Relaxed crystal structures

Fe4CoNi3 (P4/mmm), relaxed in r2SCAN:
{"group": "P4/mmm", "cell": {"a": 5.171, "c": 3.374}, "sites": [["Co", "1a", 0, 0, 0], ["Ni", "1c", 0.5, 0.5, 0], ["Ni", "2f", 0, 0.5, 0], ["Fe", "4k", 0.2502, 0.2502, 0.5]]}
